Relaxed structures from a DFT study of interstitial H near the interface of HfO2/SiO2 on Si0.75Ge0.25(001) strained to Si

They can include metastable forms and reference structures, such as a clean host or a free molecule. Learned potentials proposed many of the starting structures, and made any amorphous part.

A periodic cell (Ge44H9Hf66O260Si200, charge -1), relaxed in HSE06:
579
Lattice="10.8885 10.8885 0 -10.8885 10.8885 0 1.0626 -0.3853 38.1647" pbc="T T T"
O -2.57 8.129 0.138
O -8.046 13.647 0.089
O 2.843 13.645 0.089
O -2.572 19.018 0.139
Si -1.412 9.267 0.212
Si -6.846 14.745 0.236
Si 4.042 14.744 0.236
Si -1.413 20.155 0.213
Si 1.596 1.743 0.34
Si 1.999 7.061 0.3
Si -6.823 9.387 0.29
Si 4.068 9.387 0.29
Si 1.597 12.63 0.339
Si 1.997 17.949 0.302
Si -3.682 6.983 0.411
Si -3.683 17.871 0.413
Si -1.756 3.562 0.502
Si -3.396 12.686 0.509
Si 7.493 12.685 0.508
Si -1.755 14.451 0.504
Si 0.247 8.14 1.509
Si 0.245 19.028 1.512
Si 3.06 5.502 1.645
Ge -5.302 8.182 1.639
Ge 5.587 8.182 1.641
Ge -8.064 10.942 1.554
Si -2.382 10.932 1.646
Ge 2.826 10.941 1.554
Si 8.506 10.932 1.647
Si -5.217 13.663 1.625
Si 5.672 13.662 1.625
Si 3.06 16.389 1.645
Ge -2.586 5.385 1.741
Ge -2.586 16.275 1.744
Ge 0.062 2.756 1.771
Ge 0.063 13.643 1.771
Si -6.597 12.26 2.942
Si 4.293 12.258 2.943
Ge 1.547 4.214 3.004
Si -1.075 6.784 2.957
Si -9.375 9.525 2.978
Si 1.514 9.524 2.978
Ge -3.876 9.612 2.981
Ge 7.012 9.612 2.983
Ge 1.548 15.1 3.005
Si -1.078 17.674 2.962
Si -3.98 4.095 3.14
Si -6.558 6.802 3.11
Si 4.33 6.802 3.111
Si -3.981 14.984 3.142
Si -1.126 1.291 3.177
Si -1.126 12.178 3.177
Ge -2.482 8.152 4.344
Si -2.549 2.715 4.425
Si 0.191 5.508 4.442
Si -7.982 8.2 4.369
Si 2.906 8.2 4.371
Si -5.283 10.932 4.378
Si 5.605 10.931 4.383
Ge -7.961 13.622 4.357
Si -2.548 13.603 4.425
Ge 2.929 13.62 4.358
Si 0.191 16.396 4.442
Ge -2.486 19.042 4.35
Si -5.245 5.473 4.518
Si 5.642 5.474 4.52
Si -10.636 10.844 4.476
Si 0.253 10.843 4.475
Si -3.922 12.26 5.749
Si 1.582 1.369 5.803
Si -1.164 4.096 5.78
Si 4.25 4.105 5.783
Si -3.847 6.828 5.819
Si 7.035 6.83 5.825
Si 1.558 6.856 5.752
Si -1.152 9.517 5.771
Si 4.276 9.548 5.77
Si 9.738 9.517 5.774
Si -6.611 9.551 5.764
Si 1.583 12.255 5.804
Si 6.97 12.259 5.752
Si -1.166 14.985 5.779
Si 4.253 14.992 5.783
Si 1.559 17.746 5.75
Ge -2.541 10.892 7.128
Ge 8.348 10.89 7.132
Ge -5.282 13.61 7.145
Ge 5.606 13.607 7.146
Si 0.201 2.733 7.157
Si -2.488 5.47 7.176
Ge 2.895 5.481 7.158
Si -5.231 8.197 7.151
Ge 0.176 8.152 7.174
Si 5.65 8.197 7.164
Si -7.93 10.932 7.165
Si 2.958 10.93 7.169
Si 0.203 13.622 7.153
Si -2.488 16.362 7.175
Ge 2.897 16.37 7.154
Ge 0.176 19.037 7.173
Si -1.156 1.366 8.517
Ge -3.898 4.118 8.547
Si 1.531 4.106 8.544
Si -6.567 6.822 8.519
Si 4.308 6.82 8.534
Ge -9.323 9.571 8.541
Ge 1.557 9.575 8.549
Si -1.167 12.265 8.511
Ge -3.902 15.013 8.543
Si 1.53 14.997 8.539
Si -1.172 6.8 8.598
Si -3.891 9.539 8.552
Si 7.002 9.536 8.558
Si -6.605 12.262 8.582
Si 4.286 12.258 8.587
Si -1.172 17.688 8.598
Si 2.934 2.795 9.898
Si -5.273 5.475 9.936
Si 5.618 5.479 9.941
Ge -7.917 8.169 9.935
Si -2.539 8.19 9.935
Si 8.351 8.187 9.941
Si -5.206 10.918 9.929
Si 0.127 10.906 9.903
Si 5.683 10.911 9.934
Si 11.023 10.886 9.906
Ge -2.529 13.599 9.948
Si 2.935 13.687 9.889
Si 0.202 16.335 9.947
Si 0.2 5.447 9.951
Ge 2.957 8.176 9.953
Ge 8.352 13.576 9.95
Si 1.544 1.387 11.121
Si 1.525 12.305 11.117
Si -1.191 4.105 11.278
Si 4.292 4.122 11.346
Si -3.915 6.833 11.269
Si 1.553 6.81 11.328
Si 6.98 6.824 11.275
Si 9.716 9.519 11.349
Si -6.522 9.557 11.276
Si -1.211 9.557 11.342
Si 4.366 9.556 11.29
Si -1.21 15.028 11.29
Si 4.294 15.007 11.344
Si 1.569 17.701 11.301
Si -3.896 12.238 11.382
Si 7.001 12.212 11.403
Ge 0.161 2.644 12.541
Ge -7.951 10.978 12.504
Ge 2.927 11.003 12.474
Ge 0.161 13.579 12.541
Ge -2.569 5.474 12.672
Si 2.971 5.544 12.71
Ge -5.21 8.188 12.741
Si 0.189 8.191 12.668
Ge 5.681 8.182 12.747
Si -5.238 13.629 12.741
Si 5.644 13.62 12.736
Ge -2.517 16.443 12.711
Si 2.955 16.418 12.692
Si 0.176 18.989 12.677
Si 8.346 10.833 12.796
Si -2.561 10.883 12.796
Si -9.277 9.554 13.841
Ge 1.556 4.069 13.873
Si 1.614 9.614 13.856
Ge 1.475 15.052 13.907
Si -6.61 12.222 14.047
Si 4.211 12.277 14.029
Si -1.161 6.85 14.055
Si -1.141 12.244 14.055
Si 9.764 12.185 14.062
Si -3.918 15.027 14.098
Si 6.971 14.986 14.131
Si 4.225 6.93 14.197
Si 4.225 17.795 14.17
Si -1.338 17.977 14.156
Ge -3.862 9.527 14.334
Ge 6.993 9.538 14.337
Si 2.628 2.487 15.216
Si 0.006 5.205 15.205
Si 2.575 13.452 15.2
Si -0.116 16.265 15.159
Si 0.547 0.144 15.286
Si -2.193 2.961 15.294
Si -7.647 8.768 15.321
Si 3.237 8.81 15.323
Si 4.993 10.495 15.327
Si 0.523 11.096 15.281
Si -2.209 13.919 15.287
Si 5.827 5.732 15.446
Si -5.05 5.752 15.429
Si -5.85 10.42 15.367
Si -2.648 7.829 15.613
O 1.564 1.353 15.711
O 1.532 12.302 15.718
O -1.135 15.071 15.747
O -1.097 4.1 15.768
O 7.089 6.648 15.915
O -3.832 6.744 15.873
Si 7.621 8.156 16.236
H 0.759 5.812 16.322
H 0.705 16.781 16.282
O 3.044 3.281 16.571
O -2.745 13.142 16.629
O 8.15 13.098 16.641
O 3.059 14.188 16.567
O 0.292 10.273 16.69
H 5.222 10.928 16.736
O 0.32 21.127 16.71
O 2.459 8.671 16.799
H -5.609 10.845 16.777
O 2.488 19.533 16.809
O 5.099 5.333 16.856
O 5.148 16.259 16.858
O -2.003 8.063 17.115
H 6.598 8.729 17.169
O -1.961 18.969 17.221
Si 1.265 9.382 17.651
Si 1.295 20.24 17.67
Si 2.58 3.373 18.11
Si -3.023 13.605 18.146
Si 7.863 13.592 18.148
Si 2.592 14.267 18.104
O -4.428 14.408 18.128
O 6.462 14.397 18.104
O 1.062 3.977 18.231
O -0.845 5.919 18.171
O 1.075 14.863 18.236
O -0.823 16.801 18.217
Si 5.299 4.628 18.28
Si -1.101 7.506 18.348
Si 5.316 15.52 18.27
O 0.321 8.27 18.354
Si -1.06 18.385 18.412
O 0.37 19.138 18.41
O -1.668 3.477 18.63
O -1.658 14.356 18.638
O -8.225 12.789 18.741
O 2.672 12.795 18.744
O 3.809 4.205 18.793
Si -0.39 4.489 18.797
O -8.9 10.254 18.826
O 1.947 10.27 18.824
O 3.825 15.102 18.779
Si -0.375 15.364 18.81
O -3.376 12.353 19.087
O 7.517 12.355 19.106
O -4.946 5.564 19.444
O 5.919 5.574 19.449
Si -8.825 11.632 19.666
Si 2.053 11.646 19.667
O -1.866 7.749 19.789
O -1.826 18.614 19.856
O 0.556 1.239 20.039
O 0.551 12.152 20.049
O -4.223 10.069 20.128
O 6.682 10.064 20.146
O -0.18 4.709 20.375
Si -3.354 11.429 20.395
Si 7.544 11.426 20.41
O -0.164 15.564 20.393
O -1.769 11.125 20.635
O 9.128 11.123 20.653
Si -4.517 5.179 20.957
O -7.964 11.466 21.019
O 2.913 11.463 21.019
Si -4.519 16.071 20.955
Si -0.486 1.016 21.223
Si -0.501 11.907 21.22
O -3.074 15.429 21.247
O -3.078 4.526 21.254
Si -1.695 7.978 21.384
Hf -4.895 8.785 21.441
Hf 5.999 8.779 21.449
Si -1.687 18.862 21.44
O -5.619 15.044 21.596
O 5.262 15.049 21.593
O -4.524 6.648 21.664
O 6.363 6.647 21.673
O 3.243 5.76 21.835
O -0.541 8.936 21.793
O -3.836 12.104 21.775
O 7.057 12.106 21.785
O 3.23 16.649 21.836
O -0.561 19.847 21.858
Hf -1.184 4.453 21.982
O -6.736 8.224 22.05
Hf -1.186 15.335 21.988
O -0.849 2.402 22.063
O 4.155 8.226 22.064
O -0.866 13.284 22.072
O -1.577 6.563 22.229
O -3.047 8.543 22.196
O 7.835 8.531 22.23
O 2.839 3.15 22.328
O 1.556 7.706 22.314
O 2.839 14.036 22.332
O -1.561 17.448 22.283
O 1.553 18.605 22.32
Si 3.878 4.366 22.353
Si 3.873 15.258 22.352
O 0.199 0.287 22.5
Si 3.013 7.186 22.54
O 0.167 11.161 22.497
Si 3.01 18.08 22.537
O -5.461 10.241 22.731
O 5.424 10.242 22.734
Hf -7.767 11.928 22.922
Hf 3.121 11.922 22.923
O 0.38 4.8 23.312
Hf 0.698 9.233 23.295
O 0.376 15.681 23.318
Hf 0.71 20.132 23.32
O -8.277 9.962 23.449
O 2.596 9.958 23.446
Hf -3.321 6.621 23.48
Hf -3.328 17.503 23.499
Hf -4.316 11.733 23.667
Hf 6.573 11.73 23.672
O -6.011 12.81 23.726
O 4.88 12.811 23.727
O 1.589 1.825 23.899
O 1.581 12.706 23.887
O 3.833 4.592 24.01
O -4.427 4.998 23.99
O 3.833 15.484 24.009
O -4.433 15.877 23.996
Hf -0.451 1.546 24.11
O -2.042 4.857 24.108
Hf -0.457 12.427 24.111
O -2.047 15.736 24.127
O 3.338 7.202 24.213
O -5.013 7.594 24.214
O 5.869 7.59 24.227
O -2.491 12.858 24.165
O 8.404 12.864 24.162
O 3.343 18.095 24.209
Hf 1.838 3.832 24.341
Hf -6.44 9.187 24.286
Hf 4.444 9.185 24.283
Hf 1.836 14.714 24.339
O 0.566 7.825 24.825
O 0.568 18.715 24.836
Hf -0.473 6.029 24.887
O -2.172 7.43 24.94
O -0.252 10.606 24.897
O 10.641 10.615 24.899
Hf -0.475 16.918 24.886
O -4.67 10.15 25.048
O -2.174 18.317 24.952
O 6.216 10.149 25.051
Hf 5.03 5.904 25.16
O -7.178 11.213 25.245
O 3.707 11.212 25.236
Hf -3.399 14.483 25.183
Hf 7.493 14.487 25.176
Hf 5.034 16.797 25.152
O 0.108 3.062 25.424
O 0.11 13.942 25.425
O 1.365 5.481 25.619
O 1.366 16.368 25.616
O -4.328 12.557 25.681
O 6.567 12.559 25.679
Hf -6.364 13.065 25.864
Hf 4.529 13.067 25.86
O 2.707 3.008 26.06
O 2.708 13.89 26.056
O -5.314 14.885 26.107
O 5.578 14.887 26.097
Hf 2.148 7.311 26.173
O -7.185 8.767 26.187
O 3.702 8.767 26.186
Hf 2.151 18.197 26.175
O -4.199 6.262 26.494
O 6.69 6.258 26.498
O 3.742 6.017 26.675
O -2.284 9.757 26.679
O 8.608 9.759 26.682
O 3.747 16.904 26.672
O -1.111 5.991 26.765
O -1.105 16.879 26.768
Hf -2.594 7.571 26.939
Hf 8.296 7.569 26.946
Hf -0.365 10.419 26.95
Hf -4.064 10.64 26.907
Hf 6.826 10.638 26.908
O 1.456 0.766 27.025
O 1.276 9.113 27.036
Hf 10.525 10.422 26.954
O 1.453 11.652 27.022
O 1.278 20.003 27.039
O -2.909 3.746 27.072
Hf -7.87 10.462 27.077
Hf 3.018 10.463 27.072
O -2.911 14.631 27.078
O -0.961 1.449 27.208
O -0.965 12.334 27.206
Hf 0.934 2.704 27.322
Hf 0.933 13.59 27.321
O -6.201 11.787 27.516
O 4.688 11.785 27.509
O -4.392 8.823 27.721
O 6.499 8.821 27.722
Hf -4.383 4.91 28.058
Hf -4.384 15.797 28.064
O 1.935 6.894 28.231
O -0.918 7.926 28.179
O 1.938 17.781 28.231
O -0.918 18.813 28.185
O -3.633 12.02 28.34
O 7.255 12.022 28.338
O -0.508 3.907 28.361
O -0.507 14.791 28.363
O 2.234 3.779 28.485
Hf -2.02 13.376 28.543
Hf 8.868 13.379 28.54
O 2.235 14.665 28.482
O -5.988 14.569 28.647
O 4.902 14.567 28.636
Hf 3.374 5.461 28.658
O -2.869 6.165 28.706
Hf 3.375 16.347 28.655
O -2.867 17.051 28.71
Hf -0.937 5.851 28.905
Hf -0.934 16.736 28.906
O -5.676 6.393 29.008
O 5.211 6.394 29.009
O -8.119 9.706 29.041
O 2.768 9.707 29.037
O -0.272 10.319 29.031
O 10.618 10.319 29.032
Hf 0.826 8.501 29.138
Hf 0.827 19.388 29.139
Hf -5.299 12.761 29.363
Hf 5.59 12.762 29.359
O 0.916 1.86 29.523
O 0.915 12.746 29.521
Hf -5.125 8.33 29.55
Hf 5.763 8.331 29.551
O -3.596 14.341 29.573
O 7.293 14.344 29.569
O -5.487 10.48 29.815
O 5.4 10.48 29.811
O -7.164 12.388 30.061
O 3.725 12.389 30.057
O 0.169 6.927 30.272
O 0.173 17.812 30.273
Hf 2.351 2.962 30.364
O -1.627 12.747 30.431
O 9.261 12.749 30.428
Hf 2.35 13.849 30.363
O 2.886 5.098 30.54
O -3.513 8.211 30.533
O 7.375 8.211 30.533
O 2.888 15.984 30.538
Hf -7.281 10.36 30.688
Hf 3.605 10.36 30.685
Hf -0.001 11.362 30.744
Hf 10.888 11.364 30.744
O -1.35 4.636 30.914
O -1.35 15.523 30.915
O 0.896 9.347 31.045
O 0.893 20.235 31.047
O -6.476 8.475 31.059
O 4.41 8.477 31.058
O -5.039 13.372 31.407
O 5.849 13.374 31.403
Hf -2.965 14.116 31.561
Hf 7.924 14.117 31.559
O 1.941 0.832 31.762
O 1.059 3.673 31.826
O 1.942 11.722 31.76
O 1.059 14.562 31.825
Si -0.31 4.482 32.128
Si -3.178 8.398 32.099
Si 7.711 8.398 32.099
Si -0.31 15.369 32.13
O 3.506 3.377 32.222
O -3.819 4.912 32.241
O 3.506 14.264 32.221
O -3.819 15.8 32.243
Hf 0.269 7.853 32.303
Hf 0.269 18.74 32.304
O 2.394 7.202 32.42
O -1.72 7.834 32.355
O -1.012 10.974 32.439
O 9.876 10.977 32.438
O 2.395 18.09 32.42
O -1.72 18.722 32.354
O -3.424 9.94 32.484
O 7.465 9.941 32.483
Hf 2.512 5.176 32.619
Hf 2.512 16.064 32.618
Si -6.064 13.476 32.674
Si 4.826 13.476 32.672
O 0.349 5.798 32.773
O -3.077 12.582 32.794
O 7.809 12.582 32.791
O 0.35 16.686 32.775
O -4.383 7.579 32.912
O 6.505 7.579 32.912
O -7.678 9.828 32.862
O 3.21 9.829 32.861
O -6.643 11.995 33.036
O 4.247 11.995 33.034
O 4.73 5.943 33.102
Hf -6.835 7.941 33.124
Hf 4.053 7.942 33.123
Si -2.479 11.124 33.09
Si 8.408 11.125 33.088
Si 2.739 11.351 33.15
O 4.731 16.83 33.102
O -1.12 3.572 33.235
Si -4.511 5.93 33.249
Si -8.15 11.35 33.151
O -1.12 14.46 33.237
Si 6.377 5.93 33.25
O -5.465 14.187 34.011
O 5.424 14.187 34.01
O 0.292 8.704 34.093
O 0.292 19.593 34.094
O 1.915 0.772 34.465
O 1.915 11.662 34.463
O 2.44 5.191 34.578
O 2.441 16.079 34.577
O -3.702 5.832 34.661
O -2.628 10.942 34.711
O 8.26 10.943 34.709
O -3.703 16.722 34.662
Si -0.909 3.417 34.896
Si -0.909 14.305 34.897
O 3.417 7.598 34.976
O 3.417 18.485 34.977
O 0.618 2.869 35.233
O 0.618 13.758 35.235
O -1.264 4.892 35.433
O -1.628 7.447 35.402
O -2.096 13.371 35.425
O 8.792 13.371 35.423
O -1.265 15.781 35.434
O -1.628 18.335 35.403
O 3.482 2.517 35.487
Si -0.135 8.123 35.528
O 3.482 13.406 35.487
Si -5.783 13.664 35.539
Si 5.106 13.664 35.538
Si -0.135 19.011 35.528
Si 1.951 1.94 35.598
Si -2.405 6.046 35.625
Si 2.44 6.439 35.601
Si 1.952 12.829 35.597
Si -2.405 16.935 35.626
Si 2.441 17.326 35.601
Si -3.087 12.113 35.723
Si 7.802 12.113 35.722
O -4.697 12.44 35.661
O 6.192 12.44 35.661
O 0.934 6.967 35.875
O 0.934 17.854 35.874
O -0.078 9.191 36.779
O -5.452 14.653 36.792
O 5.437 14.652 36.792
O -0.077 20.078 36.78
O 1.864 1.243 37.051
O 2.84 5.866 37.069
O -3.025 5.98 37.119
O 1.865 12.13 37.051
O 2.839 16.754 37.07
O -3.025 16.868 37.121
H -5.114 9.575 37.244
H 5.777 9.577 37.246
O -2.781 11.655 37.228
O 8.109 11.655 37.227
H -0.207 3.61 37.344
H -0.208 14.499 37.346
O -6.873 7.905 37.98
O 4.018 7.906 37.978
